Relaxed structures: amorphous Si93Mg7 oxynitride with 16% N

A learned potential made each cell by melting and quenching, and set its density. DFT then relaxed only the atoms.

A cell of the glass (Mg2N8O42Si26), relaxed in r2SCAN:
78
Lattice="10.2298 0 0 0 10.2298 0 0 0 10.2298" pbc="T T T"
O 6.468 4.92 0.006
Si 2.767 9.858 0.03
O 6.173 7.703 0.261
O 0.133 2.357 0.585
N 4.19 4.974 1.232
O 5.027 1.867 1.251
N 8.673 7.948 1.431
O 2.767 10.076 1.627
Mg 5.854 6.144 1.864
Si 9.975 1.975 2.146
O 9.058 0.588 2.233
Si 8.478 9.303 2.516
Si 3.588 4.518 2.692
O 6.887 9.549 2.652
Si 5.327 2.157 2.814
N 7.591 5.664 2.77
Si 8.775 6.842 2.824
O 1.113 1.475 2.893
O 1.979 4.393 2.945
Si 1.939 0.014 3.024
O 6.693 3.025 2.992
N 9.452 3.443 3
O 0.928 8.946 3.157
O 4.81 8.202 3.341
O 4.033 3.04 3.368
Si 7.84 4.118 3.441
N 0.045 6.179 3.438
Si 0.499 4.496 3.628
O 5.293 0.83 3.733
O 4.436 5.597 3.654
O 8.784 8.258 3.788
Si 5.751 9.502 3.79
O 2.484 7.124 4.023
Si 0.932 7.57 4.05
O 2.778 0.259 4.323
Si 4.039 7.061 4.253
Mg 2.531 2.108 4.821
O 7.749 4.303 5.092
O 0.829 3.788 5.166
O 6.209 9.082 5.291
O 0.64 7.73 5.635
O 4.544 7.147 5.775
O 7.132 6.754 6.183
Si 5.922 7.831 6.315
Si 7.901 5.323 6.357
O 2.52 2.144 6.736
N 9.563 5.501 6.685
Si 0.598 4.276 6.764
Si 0.574 6.68 6.864
O 4.615 0.649 7.019
O 1.712 5.473 6.992
O 7.326 0.29 7.277
O 2.247 9.753 7.416
Si 3.088 0.935 7.582
O 7.273 4.658 7.722
O 9.896 10.016 7.68
Si 5.832 0.018 7.854
N 5.642 8.493 7.898
O 0.355 3.258 8.034
O 0.679 7.628 8.156
Si 0.958 9.218 8.224
Si 8.516 0.225 8.37
O 8.695 1.692 8.995
O 4.572 6.155 9.033
Si 7.722 5.102 9.219
O 8.184 6.659 9.248
O 5.856 0.808 9.293
O 4.662 3.322 9.263
Si 4.973 7.722 9.295
N 3.252 1.033 9.374
Si 9.715 2.869 9.392
O 8.117 9.336 9.484
O 8.925 4.213 9.794
O 1.247 9.506 9.8
Si 4.698 1.805 9.888
Si 4.83 4.788 9.949
O 3.759 8.585 9.923
Si 7.83 7.922 10.197

A cell of the glass (Mg2N8O42Si26), relaxed in r2SCAN:
78
Lattice="10.2298 0 0 0 10.2298 0 0 0 10.2298" pbc="T T T"
N 5.963 5.687 0.006
O 8.535 6.688 0.033
Si 6.276 1.075 0.292
O 4.717 1.461 0.301
Si 1.927 7.515 0.393
Si 3.794 2.699 0.732
Si 7.348 6.104 1.014
O 2.408 9.052 0.954
O 6.435 9.863 1.048
O 2.494 1.743 1.123
O 6.995 2.233 1.166
N 1.408 6.246 1.248
Mg 0.655 2.69 1.553
Si 2.275 0.185 1.768
O 7.774 4.671 1.813
O 7.037 7.401 1.986
O 0.719 0.644 2.124
O 4.354 3.44 2.069
O 8.681 9.632 2.219
Si 7.172 9.004 2.255
Si 7.572 3.119 2.381
Si 1.133 5.581 2.671
O 8.941 2.121 2.796
Si 9.543 0.541 2.942
O 1.339 3.929 2.883
O 3.21 10.179 3.081
O 9.888 5.851 3.339
Si 4.76 3.284 3.629
N 6.465 3.186 3.756
O 2.22 6.129 3.815
O 6.687 9.343 3.768
O 3.829 2.095 4.284
O 10.033 0.059 4.4
Si 3.588 0.51 4.572
O 4.1 4.454 4.564
Mg 2.136 3.944 4.679
Si 9.353 5.658 4.853
O 8.595 4.164 5.014
Si 7.049 3.759 5.318
Si 1.941 6.64 5.313
O 1.444 8.175 5.289
O 4.891 10.156 5.329
N 8.38 6.852 5.363
Si 6.333 9.329 5.37
O 2.22 0.395 5.452
Si 0.876 9.684 5.485
N 0.702 5.465 5.79
N 6.109 5.093 5.933
O 5.963 7.865 5.941
O 3.334 6.329 6.118
Si 4.375 5.039 6.208
Si 7.008 6.618 6.198
O 7.536 9.938 6.347
O 6.887 2.526 6.398
O 3.452 3.756 6.86
O 0.057 9.742 6.851
Si 8.8 10.056 7.445
Si 0.349 5.315 7.486
O 9.727 3.975 7.765
O 7.207 6.462 7.847
N 8.941 1.518 7.907
Si 7.382 2.3 7.95
O 9.839 6.63 7.961
O 4.825 5.444 8.111
O 1.567 2.468 8.222
Si 2.6 3.731 8.3
O 1.758 5.12 8.271
Si 10.148 2.598 8.582
O 7.09 3.787 8.602
Si 6.451 5.28 8.612
O 8.644 8.928 8.64
O 6.619 1.214 8.933
Si 9.436 7.586 9.196
Si 4.265 5.602 9.738
O 0.666 8.073 9.716
N 3.526 3.931 9.788
O 3.36 6.926 9.895
O 10.005 2.728 10.145

A cell of the glass (Mg2N8O42Si26), relaxed in r2SCAN:
78
Lattice="10.2298 0 0 0 10.2298 0 0 0 10.2298" pbc="T T T"
Si 1.403 5.457 0.245
O 4.285 2.293 0.261
O 1.03 9.336 0.279
Si 9.676 9.62 0.301
O 0.01 6.222 0.469
O 6.859 0.138 0.604
O 7.603 5.866 0.579
O 3.274 7.988 0.62
Si 7.018 8.74 0.559
N 8.681 8.34 0.899
N 7.536 2.805 1.194
Si 8.881 6.68 1.215
O 9.303 0.662 1.264
Si 2.302 9.13 1.259
O 3.109 0.282 1.447
Si 7.768 1.15 1.558
Si 3.835 1.717 1.735
O 2.099 5.336 1.722
O 6.13 8.139 1.793
O 0.185 3.293 2.287
O 2.716 2.792 2.375
Si 1.643 3.985 2.494
Si 7.413 3.629 2.607
O 1.651 8.631 2.648
O 8.851 6.204 2.799
O 6.161 4.52 3.032
O 7.369 0.874 3.145
N 4.83 1.738 3.071
Si 6.07 8.134 3.413
Si 5.9 0.798 3.92
Si 10.07 3.247 3.89
O 8.458 3.607 3.851
O 5.24 6.821 3.87
O 7.55 8.068 4.046
O 5.401 9.471 3.985
N 1.24 4.357 4.189
Si 5.346 5.269 4.236
Si 1.323 8.295 4.191
O 3.792 4.697 4.289
Si 8.695 6.966 4.275
Mg 3.524 2.553 4.416
O 0.034 1.803 4.543
O 2.292 7.013 4.504
O 10.082 7.714 4.505
Si 2.387 5.451 4.895
O 1.408 9.672 5.023
O 5.95 1.37 5.47
Si 1.038 0.953 5.567
O 8.293 6.064 5.584
O 2.382 1.778 5.704
O 6.006 4.908 5.659
O 2.727 5.543 6.468
Si 7 5.803 6.639
O 6.228 7.235 6.764
O 0.059 0.78 6.869
Si 6.16 1.082 7.095
O 5.944 9.718 7.267
N 7.614 1.64 7.718
O 1.175 4.004 7.734
Si 2.533 4.9 7.915
Si 5.75 8.286 7.902
Si 9.142 1.018 7.995
O 4.896 1.699 7.951
N 7.188 5.192 8.227
O 4.192 7.96 8.331
O 3.742 3.912 8.35
O 2.253 1.858 8.901
O 9.745 2.316 8.913
Si 3.824 2.386 8.921
Si 1.014 2.908 8.924
O 9.229 9.966 9.003
Mg 7.741 3.28 9.057
N 2.389 6.047 9.211
N 6.671 7.945 9.312
Si 6.631 6.19 9.506
Si 3.759 7.041 9.611
O 5.028 6.04 9.946
O 1.134 3.867 10.223

A cell of the glass (Mg2N8O42Si26), relaxed in r2SCAN:
78
Lattice="10.2298 0 0 0 10.2298 0 0 0 10.2298" pbc="T T T"
O 1.926 1.958 0.016
O 3.78 4.613 0.022
O 3.383 8.06 0.056
N 7.785 9.457 0.415
O 1.285 5.144 0.509
Si 9.51 9.638 0.538
O 9.739 1.041 0.559
Si 6.531 2.848 0.729
Si 0.824 1.782 1.165
O 5.272 9.231 1.379
Si 4.031 8.129 1.516
O 5.257 2.382 1.715
N 7.847 2.963 1.743
O 0.025 8.841 1.771
Si 6.826 9.151 1.827
O 4.593 6.677 2.044
Si 0.832 4.813 2.053
N 0.979 3.143 2.213
O 9.491 5.251 2.208
O 2.68 8.594 2.307
N 1.246 0.77 2.445
Si 8.208 4.333 2.592
Si 1.333 9.371 2.636
O 6.874 5.244 2.702
O 6.902 7.891 2.863
O 7.494 10.193 3.042
Si 5.346 5.644 3.072
Si 4.574 2.694 3.165
O 4.46 4.312 3.264
Mg 7.555 1.902 3.445
Si 1.654 2.1 3.438
O 1.602 5.484 3.368
N 3.27 1.856 3.747
O 4.658 8.877 3.939
O 8.586 3.563 4.103
Si 5.879 7.954 4.234
O 5.753 2.194 4.331
O 1.506 9.375 4.342
O 5.495 6.413 4.508
O 9.331 8.692 4.464
Si 7.978 9.541 4.531
Mg 3.465 10.13 4.613
O 0.694 2.29 4.765
Si 1.476 5.618 5.01
Si 9.775 3.347 5.232
O 8.167 0.774 5.261
Si 0.469 8.579 5.336
O 6.883 8.667 5.313
O 1.078 7.119 5.432
O 0.196 4.768 5.518
Si 5.224 1.962 5.902
O 2.767 5.132 5.856
O 4.67 0.44 6.172
O 3.987 2.91 6.182
O 9.074 2.764 6.565
O 0.194 9.269 6.74
Si 8.043 1.538 6.757
O 6.541 2.132 6.826
Si 3.402 4.165 7.016
N 3.663 8.571 7.601
O 4.767 4.606 7.782
Si 4.394 10.018 7.758
O 0.932 1.144 7.992
N 8.437 0.501 8.053
Si 10.096 10.156 8.057
N 2.273 3.631 8.248
O 3.559 1.089 8.38
O 5.868 9.923 8.489
O 2.562 6.239 8.625
Si 2.201 1.936 8.655
Si 3.711 7.452 8.809
O 5.15 6.637 9.186
Si 7.16 0.236 9.279
Si 5.076 5.026 9.335
O 10.205 9.196 9.362
Si 2.353 4.891 9.522
O 6.711 1.652 9.887
O 6.27 4.208 10.057

A cell of the glass (Mg2N8O42Si26), relaxed in r2SCAN:
78
Lattice="10.2298 0 0 0 10.2298 0 0 0 10.2298" pbc="T T T"
Si 3.128 1.2 0.276
O 5.174 8.444 0.435
O 1.988 4.761 0.532
N 4.792 0.991 0.64
O 7.347 2.02 0.566
Si 8.518 3.168 0.583
O 2.595 7.669 0.808
Si 6.243 4.948 1.005
O 9.91 2.53 1.137
O 5.291 3.599 1.181
O 1.982 1.023 1.395
Si 5.916 2.114 1.374
N 7.868 4.442 1.575
O 9.214 8.662 1.738
N 5.613 6.177 1.911
Si 5.374 7.814 1.942
O 0.076 5.48 2.007
Si 0.843 1.974 2.108
Si 1.546 4.839 2.064
Si 2.613 7.533 2.426
O 6.6 8.743 2.578
O 1.556 3.323 2.706
Si 8.888 5.286 2.743
O 2.465 5.957 2.835
O 4.034 8.157 2.837
Si 0.065 9.313 2.756
Si 8.079 8.177 2.862
O 6.13 1.934 2.951
O 1.383 8.456 2.987
N 0.132 0.76 3.081
N 8.088 6.619 3.293
Mg 6.273 5.628 3.745
O 9.005 9.195 4.023
O 9.281 4.494 4.163
Si 9.309 0.622 4.425
O 8.064 1.545 4.546
Si 6.529 2.176 4.527
O 6.956 3.847 4.792
O 5.359 6.664 5.049
Si 8.328 4.539 5.487
N 5.514 1.62 5.635
O 10.218 0.566 5.726
Mg 3.684 5.736 5.714
O 2.204 6.908 5.779
O 3.835 3.883 5.855
O 7.701 5.942 6.045
Si 6.328 6.782 6.327
Si 4.587 2.638 6.528
O 2.641 9.444 6.646
O 9.191 4.022 6.764
O 6.755 8.288 6.762
Si 1.883 7.989 6.853
N 0.192 8.408 7.171
Si 10.062 10.097 7.171
O 3.448 1.676 7.339
O 5.382 6.062 7.442
O 8.488 0.047 7.582
Si 2.585 0.423 7.713
O 5.492 3.333 7.794
Si 7.362 9.16 7.99
O 0.985 0.658 8.05
Si 9.786 4.456 8.229
O 2.506 7.527 8.34
O 1.123 4.039 8.351
Si 5.22 4.775 8.436
O 9.77 6.061 8.516
Si 9.767 7.67 8.603
O 6.104 9.877 8.738
O 3.649 4.857 8.837
O 8.235 8.135 8.917
O 8.891 3.677 9.323
Si 2.375 4.059 9.375
N 3.135 9.958 9.395
O 6.265 5.129 9.623
O 2.758 2.527 9.728
Si 2.15 8.344 9.673
O 0.523 8.358 9.754
Si 4.984 9.82 9.888

A cell of the glass (Mg2N8O42Si26), relaxed in r2SCAN:
78
Lattice="10.2298 0 0 0 10.2298 0 0 0 10.2298" pbc="T T T"
O 7.567 2.275 0.079
O 4.614 0.785 0.224
Si 9.031 1.61 0.336
Si 8.9 8.651 0.445
O 8.563 0.03 0.515
O 0.278 8.577 0.577
O 1.355 4.683 0.869
O 5.24 8.703 1.049
Si 1.801 8.971 0.978
Mg 6.139 1.549 1.267
O 6.3 3.604 1.369
Si 7.744 6.027 1.478
O 3.846 4.364 1.642
N 7.872 7.785 1.551
O 1.838 0.146 1.739
Mg 3.405 1.198 1.839
N 6.034 6.119 1.784
O 2.305 7.669 1.832
N 9.598 2.318 1.868
Si 6.148 7.792 1.993
Si 2.321 4.362 2.114
Si 5.339 4.652 2.171
O 2.121 2.751 2.531
N 8.626 5.324 2.786
O 5.11 1.076 2.875
Si 8.873 3.588 2.981
Si 0.654 2.142 3.096
O 2.112 5.461 3.27
Si 1.844 7.075 3.251
O 0.257 7.324 3.447
O 5.795 8.078 3.554
O 7.561 2.891 3.661
O 5.362 4.302 3.758
N 10.226 3.431 4.009
Si 9.196 6.504 3.99
O 0.937 0.989 4.206
Si 5.392 0.69 4.428
O 2.745 7.797 4.361
O 8.148 7.621 4.528
Si 6.368 3.405 4.66
O 6.772 10.067 4.688
Si 6.78 8.434 4.809
O 4.096 10.087 4.982
O 5.593 2.1 5.23
O 9.676 5.652 5.273
Si 0.143 4.214 5.513
Si 3.082 8.903 5.477
Si 0.971 0.733 5.833
O 7.005 4.321 5.819
O 1.681 4.437 5.994
O 1.703 9.554 5.98
O 6.245 8.069 6.289
O 9.744 0.739 6.611
O 3.681 8.122 6.736
N 9.467 3.471 6.799
N 1.567 1.963 6.908
Si 7.988 4.282 7.114
Si 2.265 3.498 7.195
O 3.798 3.98 7.438
Si 5.106 7.876 7.43
Si 10.126 2.055 7.56
O 8.293 5.812 7.594
O 5.152 6.336 7.917
O 7.284 3.507 8.308
Si 4.34 5.084 8.54
O 1.496 3.787 8.619
O 5.222 8.94 8.666
Si 8.863 6.231 9.039
O 9.865 1.798 9.164
O 0.256 6.03 9.154
O 3.011 5.719 9.282
O 8.605 7.827 9.283
O 5.339 4.329 9.536
Si 1.521 5.115 9.541
Si 6.91 3.872 9.887
O 2.903 9.024 9.984
Si 4.478 9.449 10.03
N 8.018 5.241 10.214
